Relaxed structures from a DFT study of the coincidence interface of RuAl(110) with Al-terminated α-Al2O3(0001)

They can include metastable forms and reference structures, such as a clean host or a free molecule. Learned potentials proposed many of the starting structures, and made any amorphous part.

A slab (Al74O60Ru34), relaxed in r2SCAN with the first 168 atoms held:
168
Lattice="0 8.4365 0 -11.931 -4.2182 0 0 0 29.4105" pbc="T T F"
Ru -7.679 -1.399 6.407
Al -6.169 0.698 6.45
Ru -10.678 -1.408 6.402
Ru -4.691 -1.414 6.393
Al -9.175 0.703 6.433
Ru -10.656 2.822 6.4
Ru -7.665 2.814 6.404
Ru -4.696 2.817 6.44
Ru -1.718 2.805 6.418
Al -0.229 4.926 6.44
Ru -1.715 7.034 6.414
Al -3.213 0.703 6.467
Al -0.223 0.7 6.473
Al -9.167 4.928 6.466
Al -6.195 4.928 6.457
Al -3.197 4.918 6.458
Al -9.202 -1.401 8.476
Al -6.158 -1.409 8.49
Ru -10.676 0.72 8.517
Ru -7.671 0.701 8.51
Al -9.15 2.816 8.483
Al -6.202 2.81 8.533
Al -3.182 2.805 8.533
Al -0.235 2.805 8.506
Ru -4.699 4.894 8.532
Ru -1.701 4.936 8.548
Al -3.24 7.019 8.492
Al -0.205 7.034 8.497
Ru -10.655 -3.526 8.566
Ru -4.695 0.703 8.561
Ru -1.726 0.677 8.556
Ru -7.681 4.934 8.553
Ru -7.694 -1.387 10.542
Al -9.179 0.722 10.533
Ru -10.676 -1.389 10.611
Ru -4.688 -1.432 10.622
Al -6.199 0.725 10.65
Al -0.236 0.724 10.618
Ru -10.663 2.82 10.64
Ru -7.709 2.841 10.636
Ru -4.684 2.808 10.644
Al -6.178 4.925 10.644
Al -3.177 4.906 10.594
Ru -1.691 7.02 10.598
Al -3.201 0.702 10.667
Ru -1.706 2.809 10.655
Al -9.163 4.945 10.68
Al -0.206 4.912 10.665
Al -9.159 -1.451 12.59
Al -6.402 -1.232 12.574
Al -6.171 2.807 12.638
Al -3.235 2.699 12.746
Al -3.073 7.002 12.666
Ru -10.745 -3.476 12.801
Ru -10.491 0.713 12.785
Ru -1.64 0.682 12.795
Ru -7.861 0.819 12.759
Al -0.179 2.857 12.76
Al -9.234 2.972 12.775
Ru -4.588 4.923 12.771
Ru -0.262 6.988 12.759
Ru -4.683 0.57 12.863
Ru -1.738 4.807 12.851
Ru -7.565 4.946 12.903
Ru -5.178 6.361 14.406
Al -6.254 1.069 14.718
Al -9.421 -2.955 14.806
Al -0.015 5.539 14.793
Al -3.407 0.188 14.997
Al -0.021 0 15.134
Al -9.412 0.11 15.223
Al -7.047 4.186 15.244
Al -2.386 4.146 15.324
O -8.789 -1.537 15.914
O -1.69 0.019 15.931
O -6.295 2.634 15.867
O -3.856 7.021 15.924
O -10.964 -2.861 16.025
O -11.132 0.102 16.021
O -11.19 2.7 15.984
O -6.527 0.062 16.106
O -8.675 1.442 16.128
O -3.796 1.473 16.123
O -1.538 2.756 16.082
O -8.747 4.292 16.064
O -3.975 4.268 16.11
O -6.222 5.618 16.077
O -1.408 5.583 16.079
Al -11.87 -1.411 16.85
Al -7.146 -1.412 16.885
Al -9.549 2.801 16.883
Al -4.717 2.794 16.884
Al -2.322 6.993 16.92
Al -7.2 1.345 17.324
Al -2.335 1.469 17.261
Al -4.718 5.566 17.272
Al -9.547 -2.853 17.434
Al -11.912 1.371 17.436
O -7.88 -2.717 18.182
O -10.436 -1.417 18.177
O -5.657 -1.437 18.165
O -7.906 -0.167 18.209
O -3.063 -0.13 18.177
O -10.273 1.51 18.233
O -5.515 1.515 18.18
O -0.688 1.493 18.17
O -8.055 2.805 18.188
O -3.272 2.803 18.243
O -10.271 4.07 18.191
O -5.502 4.074 18.162
O -0.691 4.089 18.234
O -3.084 5.732 18.182
O -0.883 7.019 18.2
Al -4.746 -0.004 18.962
Al -7.128 4.197 19.035
Al -2.375 4.211 19.048
Al -9.529 -0.014 19.066
Al -11.927 4.217 19.051
Al -11.92 -1.435 19.491
Al -7.124 -1.433 19.492
Al -9.516 2.78 19.506
Al -4.747 2.776 19.482
Al -2.376 7.021 19.501
O -6.236 -0.031 20.346
O -11.169 -2.927 20.357
O -8.771 -1.335 20.386
O -4.001 -1.329 20.367
O -11 -0.039 20.374
O -1.454 -0.026 20.364
O -8.786 1.286 20.37
O -4.015 1.284 20.353
O -11.156 2.895 20.39
O -6.383 2.895 20.376
O -1.605 2.891 20.393
O -8.622 4.19 20.36
O -3.851 4.195 20.366
O -6.403 5.502 20.352
O -1.63 5.516 20.366
Al -9.533 -2.831 21.382
Al -11.925 1.389 21.384
Al -7.145 1.381 21.369
Al -2.381 1.388 21.371
Al -4.762 5.604 21.366
Al -4.765 -0.027 21.608
Al -7.15 4.191 21.643
Al -9.538 -0.031 21.663
Al -11.925 4.191 21.656
Al -2.383 4.194 21.653
O -10.25 -1.472 22.502
O -5.471 -1.467 22.474
O -7.947 0.072 22.505
O -3.181 0.074 22.488
O -10.405 1.326 22.501
O -5.632 1.319 22.478
O -0.861 1.324 22.496
O -7.859 2.748 22.488
O -3.091 2.749 22.491
O -10.334 4.293 22.505
O -5.563 4.293 22.498
O -0.793 4.297 22.507
O -8.015 5.542 22.494
O -3.249 5.545 22.498
O -0.706 6.97 22.5
Al -7.16 -1.43 22.601
Al -9.55 2.789 22.609
Al -4.784 2.786 22.59
Al -0.013 2.79 22.597
Al -2.399 7.009 22.611

A slab (Al74O60Ru34), relaxed in r2SCAN with the first 168 atoms held:
168
Lattice="0 8.4365 0 -11.931 -4.2182 0 0 0 29.4105" pbc="T T F"
Ru -11.195 -1.505 6.408
Al -9.689 0.599 6.43
Ru -8.191 -1.512 6.401
Ru -5.209 -1.51 6.418
Al -0.75 0.599 6.449
Ru -11.201 2.709 6.372
Ru -8.195 2.713 6.376
Ru -5.206 2.707 6.413
Ru -2.232 2.704 6.394
Al -9.709 4.82 6.419
Al -6.696 4.815 6.444
Al -0.762 4.821 6.439
Ru -2.244 6.933 6.433
Al -6.686 0.602 6.458
Al -3.732 0.6 6.472
Al -3.717 4.818 6.452
Al -9.71 2.704 8.435
Ru -11.187 -3.608 8.53
Al -9.686 -1.505 8.488
Al -6.689 -1.516 8.501
Ru -11.202 0.592 8.505
Ru -8.184 0.606 8.511
Ru -2.23 0.588 8.544
Al -6.713 2.708 8.491
Al -3.679 2.707 8.495
Al -0.777 2.711 8.507
Ru -8.226 4.805 8.501
Ru -5.198 4.788 8.534
Al -3.754 6.927 8.538
Al -0.72 6.931 8.503
Ru -5.208 0.62 8.58
Ru -2.227 4.836 8.551
Al -9.694 0.586 10.517
Al -6.766 4.812 10.499
Ru -11.214 -1.498 10.579
Ru -8.194 -1.503 10.59
Ru -11.132 2.717 10.588
Ru -8.213 2.693 10.6
Ru -5.197 2.684 10.626
Al -9.702 4.842 10.63
Al -3.695 4.821 10.628
Ru -2.207 6.933 10.604
Ru -5.231 -1.549 10.676
Al -6.717 0.575 10.667
Al -3.697 0.576 10.682
Al -0.739 0.611 10.653
Ru -2.249 2.712 10.662
Al -0.747 4.826 10.67
Al -9.722 -1.553 12.558
Al -0.698 6.929 12.607
Ru -11.026 0.655 12.748
Ru -6.713 2.704 12.702
Al -9.642 2.817 12.741
Ru -8.107 4.845 12.75
Ru -5.344 4.801 12.655
Al -3.562 7.015 12.675
Al -6.806 -1.448 12.753
Ru -8.359 0.578 12.77
Ru -2.154 0.664 12.782
Al -3.783 2.673 12.783
Al -0.679 2.794 12.757
Ru -11.198 -3.604 12.864
Ru -5.212 0.522 12.864
Ru -2.287 4.781 12.899
Ru -4.539 5.688 14.522
Al -6.954 1.305 14.74
Al -9.504 -3.01 14.763
Al -11.904 1.334 14.864
Al -9.432 0.031 15.148
Al -7.018 4.236 15.131
Al -0.021 0.102 15.217
Al -4.559 0.057 15.279
Al -2.331 4.128 15.306
O -8.751 -1.534 15.91
O -11.086 0.105 16.039
O -6.339 0.111 16.044
O -8.54 1.41 16.016
O -11.137 2.699 15.952
O -6.352 2.704 15.979
O -8.73 4.291 16.019
O -6.198 5.646 16.019
O -10.915 -2.812 16.077
O -1.563 0.036 16.064
O -3.843 1.453 16.102
O -1.502 2.762 16.076
O -3.955 4.322 16.078
O -1.373 5.6 16.083
O -3.926 7 16.125
Al -7.103 -1.403 16.826
Al -9.485 2.803 16.84
Al -11.847 -1.394 16.89
Al -4.713 2.813 16.881
Al -2.283 7.056 16.908
Al -2.308 1.416 17.15
Al -4.705 5.636 17.346
Al -9.499 -2.827 17.408
Al -7.106 1.399 17.393
Al -11.877 1.395 17.465
O -7.833 -2.695 18.164
O -10.385 -1.395 18.19
O -5.639 -1.398 18.182
O -7.847 -0.131 18.156
O -3.031 -0.113 18.204
O -10.2 1.522 18.181
O -5.467 1.53 18.216
O -0.653 1.529 18.183
O -8.022 2.818 18.175
O -3.248 2.829 18.191
O -10.226 4.081 18.174
O -5.457 4.108 18.17
O -0.648 4.109 18.235
O -3.04 5.735 18.206
O -0.836 7.022 18.228
Al -11.888 -4.189 19.034
Al -9.477 0.001 19.047
Al -4.686 0.017 19.015
Al -7.093 4.227 19.025
Al -2.338 4.21 19.038
Al -11.876 -1.421 19.497
Al -7.077 -1.412 19.474
Al -9.479 2.807 19.486
Al -4.695 2.802 19.483
Al -2.326 7.027 19.501
O -8.738 1.305 20.345
O -8.575 4.213 20.34
O -6.357 5.526 20.347
O -11.122 -2.912 20.355
O -8.719 -1.307 20.363
O -3.959 -1.309 20.378
O -10.954 -0.012 20.362
O -6.192 -0.01 20.352
O -1.408 -0.01 20.373
O -3.97 1.309 20.366
O -11.103 2.907 20.383
O -6.342 2.917 20.366
O -1.569 2.91 20.388
O -3.806 4.207 20.369
O -1.584 5.529 20.381
Al -9.489 -2.813 21.367
Al -11.878 1.406 21.381
Al -7.101 1.405 21.362
Al -2.331 1.406 21.373
Al -4.717 5.624 21.372
Al -9.493 -0.007 21.644
Al -4.72 -0.006 21.634
Al -11.878 4.208 21.647
Al -7.105 4.211 21.631
Al -2.332 4.213 21.652
O -10.199 -1.451 22.485
O -5.43 -1.449 22.484
O -7.905 0.095 22.491
O -3.132 0.092 22.497
O -10.356 1.342 22.493
O -5.59 1.346 22.484
O -0.81 1.343 22.494
O -7.819 2.77 22.473
O -3.041 2.769 22.497
O -10.286 4.315 22.497
O -5.521 4.312 22.493
O -0.741 4.311 22.509
O -7.972 5.563 22.477
O -3.203 5.563 22.5
O -0.652 6.988 22.502
Al -11.891 -1.412 22.611
Al -7.12 -1.409 22.586
Al -9.508 2.809 22.6
Al -4.734 2.809 22.59
Al -2.346 7.026 22.603

A slab (Al74O60Ru34), relaxed in r2SCAN with the first 168 atoms held:
168
Lattice="0 8.4365 0 -11.931 -4.2182 0 0 0 29.4105" pbc="T T F"
Ru -7.559 -1.349 6.41
Al -6.06 0.762 6.448
Ru -4.594 -1.355 6.377
Ru -10.552 -1.349 6.389
Al -9.053 0.759 6.438
Al -3.116 0.758 6.432
Al -0.115 0.757 6.426
Ru -10.549 2.87 6.376
Ru -7.552 2.865 6.381
Ru -4.578 2.878 6.416
Ru -1.607 2.863 6.404
Al -9.046 4.978 6.415
Al -6.074 4.976 6.425
Al -3.082 4.98 6.438
Al -0.129 4.981 6.44
Ru -1.61 7.093 6.387
Ru -10.535 -3.467 8.493
Al -9.069 -1.345 8.498
Al -6.046 -1.347 8.504
Ru -1.632 0.744 8.508
Ru -10.562 0.769 8.507
Ru -7.547 0.751 8.518
Al -9.04 2.866 8.457
Al -6.093 2.87 8.501
Al -3.079 2.873 8.512
Al -0.11 2.868 8.485
Ru -7.557 4.993 8.507
Ru -4.582 4.969 8.514
Ru -1.606 4.998 8.545
Al -3.133 7.085 8.461
Al -0.101 7.09 8.475
Ru -4.584 0.772 8.557
Al -9.07 0.748 10.516
Al -0.137 0.76 10.48
Ru -10.557 -1.371 10.626
Ru -7.535 -1.362 10.599
Ru -4.549 -1.347 10.628
Ru -10.553 2.885 10.621
Ru -7.593 2.886 10.599
Ru -4.595 2.86 10.603
Ru -1.592 2.879 10.615
Al -9.039 4.989 10.567
Al -6.034 4.98 10.609
Al -3.123 4.96 10.645
Al -0.086 4.97 10.64
Ru -1.622 7.065 10.576
Al -6.06 0.759 10.674
Al -3.097 0.776 10.666
Ru -10.627 -3.451 12.649
Al -9 -1.358 12.65
Al -6.073 2.841 12.641
Al -3.124 2.865 12.626
Al -6.08 -1.299 12.688
Ru -7.703 0.805 12.698
Ru -1.446 0.785 12.731
Al -0.098 2.947 12.708
Al -3.03 7.103 12.748
Ru -0.198 7.079 12.725
Ru -10.426 0.751 12.758
Al -9.111 2.937 12.762
Ru -7.517 4.932 12.769
Ru -1.641 4.939 12.835
Ru -4.582 4.989 12.776
Ru -4.53 0.717 12.955
Ru -9.386 -2.996 14.493
Al -11.887 1.348 14.732
Al -2.42 1.362 14.845
Al -6.975 1.368 14.853
Al -11.852 4.206 15.137
Al -9.469 -0.02 15.157
Al -2.416 4.334 15.204
Al -7.026 4.378 15.24
Al -4.68 -0.116 15.305
O -6.334 2.742 15.91
O -1.635 2.723 15.93
O -11.027 -2.837 16.044
O -8.75 -1.477 16.03
O -11.151 0.09 16.001
O -1.591 0.112 16.016
O -8.532 1.4 16.032
O -11.117 2.682 15.975
O -3.967 4.255 16.048
O -6.35 0.114 16.069
O -3.793 1.379 16.116
O -8.678 4.29 16.148
O -1.386 5.641 16.052
O -6.233 5.694 16.092
O -3.896 6.956 16.077
Al -11.912 -1.414 16.82
Al -7.116 -1.416 16.897
Al -9.483 2.803 16.86
Al -4.719 2.842 16.861
Al -2.311 7.042 16.884
Al -4.706 5.626 17.141
Al -9.515 -2.826 17.325
Al -11.89 1.387 17.389
Al -7.139 1.37 17.468
Al -2.371 1.391 17.46
O -7.874 -2.687 18.224
O -10.442 -1.412 18.168
O -5.655 -1.394 18.19
O -7.868 -0.131 18.205
O -3.061 -0.121 18.232
O -10.224 1.503 18.172
O -5.465 1.515 18.19
O -0.7 1.519 18.184
O -8.029 2.796 18.205
O -3.262 2.804 18.221
O -10.243 4.077 18.178
O -5.471 4.081 18.153
O -0.707 4.082 18.16
O -3.062 5.737 18.177
O -0.862 7.035 18.182
Al -9.523 -0.021 19.039
Al -4.741 -0.023 19.042
Al -11.883 4.218 19.034
Al -7.104 4.239 19.015
Al -2.367 4.238 19.022
Al -11.895 -1.426 19.471
Al -7.109 -1.435 19.494
Al -9.497 2.798 19.49
Al -4.735 2.804 19.484
Al -2.353 7.004 19.491
O -11.154 -2.923 20.345
O -10.991 -0.021 20.343
O -8.758 -1.314 20.376
O -3.981 -1.318 20.384
O -6.219 -0.02 20.366
O -1.436 -0.024 20.358
O -8.77 1.297 20.36
O -4.001 1.299 20.365
O -11.135 2.896 20.368
O -6.363 2.9 20.375
O -1.589 2.9 20.372
O -8.6 4.196 20.358
O -3.829 4.203 20.359
O -6.377 5.511 20.36
O -1.603 5.514 20.35
Al -9.516 -2.824 21.363
Al -11.903 1.394 21.368
Al -7.13 1.394 21.377
Al -2.36 1.394 21.369
Al -4.743 5.612 21.369
Al -9.517 -0.02 21.641
Al -4.747 -0.017 21.649
Al -11.908 4.199 21.639
Al -7.133 4.199 21.635
Al -2.36 4.198 21.635
O -10.233 -1.462 22.48
O -5.455 -1.461 22.493
O -7.932 0.081 22.502
O -3.156 0.083 22.501
O -10.387 1.332 22.484
O -5.615 1.333 22.498
O -0.842 1.331 22.486
O -7.842 2.758 22.488
O -3.067 2.758 22.485
O -10.319 4.301 22.49
O -5.545 4.301 22.497
O -0.772 4.302 22.491
O -8.001 5.552 22.485
O -3.224 5.55 22.487
O -0.683 6.974 22.484
Al -11.924 -1.422 22.59
Al -7.147 -1.422 22.608
Al -9.534 2.797 22.59
Al -4.761 2.798 22.591
Al -2.375 7.015 22.603

A slab (Al74O60Ru34), relaxed in r2SCAN with the first 168 atoms held:
168
Lattice="0 8.4365 0 -11.931 -4.2182 0 0 0 29.4105" pbc="T T F"
Ru -7.865 -1.462 6.411
Al -6.352 0.638 6.45
Ru -10.864 -1.468 6.404
Ru -4.874 -1.472 6.402
Al -9.361 0.645 6.428
Ru -1.906 2.744 6.413
Ru -10.853 2.763 6.401
Ru -7.852 2.754 6.393
Ru -4.881 2.756 6.439
Al -0.422 4.865 6.43
Ru -1.906 6.975 6.423
Al -3.399 0.643 6.474
Al -0.413 0.642 6.483
Al -9.361 4.865 6.464
Al -6.378 4.867 6.452
Al -3.384 4.858 6.452
Al -9.387 -1.462 8.483
Al -6.34 -1.472 8.499
Ru -7.851 0.637 8.505
Ru -10.87 0.662 8.504
Al -6.391 2.749 8.523
Al -3.367 2.746 8.529
Al -0.425 2.746 8.504
Al -9.337 2.755 8.469
Ru -4.881 4.834 8.527
Ru -7.87 4.873 8.539
Ru -1.89 4.878 8.542
Al -3.423 6.96 8.511
Al -0.404 6.977 8.511
Ru -10.846 -3.587 8.572
Ru -4.88 0.642 8.57
Ru -1.917 0.62 8.566
Al -9.373 0.653 10.493
Ru -4.874 -1.489 10.641
Ru -10.869 -1.446 10.61
Ru -7.865 -1.449 10.554
Al -0.424 0.666 10.643
Ru -1.896 2.745 10.647
Ru -10.844 2.764 10.634
Ru -7.901 2.776 10.624
Ru -4.872 2.756 10.632
Al -6.376 4.868 10.615
Al -3.343 4.858 10.591
Ru -1.886 6.977 10.631
Al -3.401 0.641 10.696
Al -6.386 0.66 10.657
Al -9.344 4.891 10.673
Al -0.407 4.862 10.651
Al -9.337 -1.518 12.569
Al -6.587 -1.291 12.635
Al -6.364 2.723 12.625
Ru -10.691 0.661 12.736
Ru -8.103 0.744 12.75
Ru -4.782 4.81 12.677
Ru -10.894 -3.517 12.826
Ru -1.832 0.66 12.785
Al -3.422 2.646 12.756
Al -0.365 2.805 12.757
Al -9.407 2.926 12.768
Ru -1.891 4.772 12.846
Al -3.248 6.988 12.755
Ru -0.415 6.973 12.764
Ru -4.925 0.534 12.891
Ru -7.725 4.879 12.899
Ru -5.232 6.223 14.378
Al -9.472 -2.974 14.798
Al -6.925 1.253 14.794
Al -0.082 5.54 14.771
Al -0.036 -0.008 15.174
Al -9.476 0.063 15.152
Al -4.505 0.133 15.303
Al -2.415 4.138 15.305
Al -7.093 4.233 15.255
O -8.768 -1.514 15.893
O -6.373 2.689 15.937
O -10.949 -2.844 16.041
O -1.587 0.033 16.041
O -11.14 0.099 15.993
O -8.558 1.403 16.033
O -11.158 2.665 15.976
O -3.987 6.976 16.025
O -6.346 0.105 16.083
O -3.846 1.484 16.147
O -1.545 2.767 16.062
O -8.774 4.292 16.08
O -4.005 4.287 16.087
O -6.263 5.627 16.102
O -1.434 5.596 16.068
Al -11.882 -1.405 16.849
Al -7.15 -1.391 16.882
Al -9.529 2.776 16.867
Al -4.718 2.837 16.9
Al -2.332 7.047 16.868
Al -2.314 1.422 17.157
Al -4.714 5.598 17.274
Al -9.555 -2.86 17.437
Al -11.915 1.39 17.416
Al -7.139 1.386 17.429
O -7.885 -2.7 18.186
O -10.422 -1.406 18.17
O -5.671 -1.413 18.182
O -7.886 -0.139 18.171
O -3.073 -0.132 18.173
O -10.236 1.501 18.179
O -5.501 1.525 18.223
O -0.68 1.517 18.17
O -8.053 2.808 18.185
O -3.27 2.815 18.225
O -10.269 4.06 18.193
O -5.5 4.092 18.17
O -0.679 4.102 18.217
O -3.08 5.735 18.18
O -0.876 7.011 18.211
Al -4.72 -0.002 19.007
Al -0.005 0.008 19.031
Al -7.121 4.219 19.042
Al -2.368 4.212 19.024
Al -9.523 -0.013 19.053
Al -11.917 -1.431 19.478
Al -7.107 -1.427 19.495
Al -9.519 2.793 19.5
Al -4.723 2.79 19.491
Al -2.365 7.013 19.476
O -11.159 -2.922 20.349
O -8.759 -1.318 20.367
O -3.993 -1.319 20.37
O -10.99 -0.028 20.356
O -6.231 -0.021 20.357
O -1.448 -0.023 20.358
O -8.775 1.294 20.351
O -4.005 1.291 20.365
O -11.145 2.891 20.383
O -6.376 2.906 20.376
O -1.597 2.899 20.387
O -8.612 4.199 20.35
O -3.845 4.203 20.37
O -6.394 5.512 20.356
O -1.624 5.517 20.364
Al -9.528 -2.824 21.37
Al -11.918 1.394 21.374
Al -7.137 1.393 21.371
Al -2.368 1.393 21.366
Al -4.75 5.612 21.371
Al -9.53 -0.021 21.648
Al -4.755 -0.017 21.63
Al -11.916 4.196 21.64
Al -7.142 4.198 21.645
Al -2.371 4.202 21.641
O -10.24 -1.464 22.484
O -5.464 -1.46 22.483
O -7.942 0.081 22.498
O -3.168 0.081 22.494
O -10.396 1.33 22.491
O -5.624 1.334 22.487
O -0.85 1.328 22.487
O -7.858 2.757 22.484
O -3.077 2.757 22.49
O -10.326 4.301 22.495
O -5.557 4.301 22.502
O -0.781 4.303 22.499
O -8.01 5.553 22.484
O -3.238 5.551 22.495
O -0.691 6.976 22.492
Al -7.154 -1.42 22.601
Al -9.549 2.796 22.606
Al -4.769 2.798 22.595
Al -0.004 2.795 22.586
Al -2.384 7.015 22.595

A slab (Al75O60Ru35), relaxed in r2SCAN with the first 170 atoms held:
170
Lattice="0 8.4365 0 -11.931 -4.2182 0 0 0 29.4105" pbc="T T F"
Ru -11.082 -1.459 6.258
Al -9.575 0.644 6.289
Ru -11.073 2.754 6.222
Ru -8.079 2.759 6.234
Ru -8.086 -1.467 6.252
Ru -5.11 -1.468 6.261
Al -6.583 0.648 6.302
Al -3.622 0.643 6.332
Al -0.633 0.643 6.315
Ru -5.097 2.757 6.268
Ru -2.126 2.753 6.26
Al -9.591 4.866 6.287
Al -6.59 4.861 6.309
Al -3.608 4.869 6.311
Al -0.649 4.869 6.288
Ru -2.131 6.979 6.269
Al -9.577 -1.46 8.347
Al -6.601 -1.471 8.339
Al -9.576 2.748 8.298
Al -0.595 6.982 8.317
Ru -11.061 -3.568 8.393
Ru -11.089 0.64 8.361
Ru -2.117 0.643 8.41
Ru -8.072 0.651 8.37
Ru -5.117 0.664 8.422
Al -6.61 2.758 8.353
Al -3.592 2.754 8.351
Al -0.646 2.753 8.352
Ru -5.093 4.844 8.397
Ru -8.112 4.854 8.376
Ru -2.113 4.877 8.403
Al -3.649 6.98 8.356
Ru -11.096 -1.467 10.45
Al -9.576 0.627 10.371
Ru -11.01 2.753 10.426
Al -6.655 4.853 10.397
Ru -2.087 6.967 10.392
Ru -8.088 -1.459 10.462
Ru -5.15 -1.494 10.489
Al -6.618 0.633 10.547
Al -3.632 0.637 10.494
Al -0.601 0.657 10.505
Ru -8.088 2.736 10.492
Ru -5.115 2.738 10.479
Ru -2.133 2.764 10.491
Al -0.618 4.847 10.541
Al -9.581 4.874 10.528
Al -3.591 4.857 10.503
Al -9.604 -1.566 12.44
Al -0.491 6.897 12.378
Al -3.568 7.014 12.362
Al -6.683 -1.402 12.597
Ru -10.846 0.617 12.642
Ru -2.143 0.708 12.594
Al -3.661 2.757 12.569
Al -0.61 2.808 12.562
Al -9.533 2.854 12.604
Ru -5.201 4.867 12.563
Ru -8.255 0.612 12.664
Ru -6.57 2.776 12.653
Ru -7.989 4.893 12.678
Ru -11.087 -3.585 12.824
Ru -5.141 0.595 12.781
Ru -2.16 4.854 12.821
Ru -1.953 7.163 14.212
Ru -4.33 5.852 14.47
Al -6.895 1.325 14.633
Al -9.389 -3 14.668
Al -11.872 1.394 14.685
Al -2.245 1.463 14.811
Al -9.408 0.062 15.038
Al -6.929 4.25 15.015
Al -4.624 -0.044 15.185
Al -11.731 4.207 15.176
Al -2.301 4.305 15.228
O -8.722 -1.519 15.86
O -6.279 2.697 15.949
O -11.088 0.119 15.978
O -6.306 0.108 16.01
O -8.489 1.41 15.976
O -3.698 1.429 16.016
O -11.049 2.671 15.986
O -1.514 2.737 15.964
O -8.682 4.304 15.991
O -6.139 5.648 15.971
O -10.888 -2.821 16.074
O -1.497 0.153 16.076
O -3.882 4.317 16.091
O -1.35 5.639 16.119
O -3.929 -1.387 16.247
Al -11.786 -1.381 16.822
Al -7.08 -1.418 16.765
Al -9.388 2.801 16.805
Al -4.669 2.831 16.829
Al -2.263 7.064 16.976
Al -9.455 -2.835 17.338
Al -7.05 1.388 17.315
Al -4.683 5.632 17.305
Al -11.798 1.406 17.37
Al -2.284 1.417 17.442
O -7.795 -2.699 18.131
O -7.798 -0.131 18.125
O -7.96 2.806 18.145
O -10.349 -1.394 18.156
O -5.609 -1.409 18.183
O -2.984 -0.088 18.247
O -10.149 1.514 18.166
O -5.381 1.517 18.152
O -0.615 1.536 18.19
O -3.19 2.825 18.194
O -10.167 4.082 18.163
O -5.403 4.096 18.155
O -0.62 4.101 18.168
O -3.002 5.755 18.229
O -0.792 7.045 18.206
Al -9.426 0.001 19
Al -4.685 -0.003 19.019
Al -11.805 4.234 19.035
Al -7.054 4.225 18.984
Al -2.277 4.241 19.035
Al -7.045 -1.421 19.432
Al -11.815 -1.408 19.467
Al -9.428 2.795 19.45
Al -4.661 2.807 19.465
Al -2.272 7.023 19.534
O -11.076 -2.91 20.336
O -8.678 -1.31 20.333
O -10.913 -0.01 20.337
O -6.147 -0.011 20.33
O -8.69 1.302 20.325
O -6.294 2.905 20.342
O -8.527 4.203 20.316
O -6.315 5.521 20.325
O -3.915 -1.304 20.378
O -1.36 -0.007 20.371
O -3.927 1.316 20.358
O -11.058 2.909 20.365
O -1.515 2.916 20.369
O -3.755 4.207 20.354
O -1.527 5.526 20.368
Al -9.44 -2.816 21.338
Al -7.056 1.401 21.34
Al -11.824 1.404 21.367
Al -2.284 1.409 21.372
Al -4.675 5.623 21.355
Al -9.443 -0.008 21.607
Al -4.674 -0.009 21.631
Al -11.832 4.21 21.641
Al -7.059 4.208 21.598
Al -2.285 4.211 21.644
O -7.766 2.768 22.45
O -10.146 -1.451 22.456
O -5.387 -1.452 22.471
O -7.858 0.091 22.464
O -3.085 0.091 22.496
O -10.306 1.341 22.468
O -5.546 1.341 22.471
O -0.762 1.348 22.486
O -2.995 2.769 22.486
O -10.238 4.313 22.477
O -5.475 4.309 22.467
O -0.693 4.311 22.496
O -7.928 5.557 22.451
O -3.154 5.565 22.486
O -0.606 6.987 22.491
Al -11.836 -1.409 22.586
Al -7.079 -1.414 22.56
Al -9.456 2.808 22.565
Al -4.691 2.805 22.564
Al -2.299 7.026 22.625
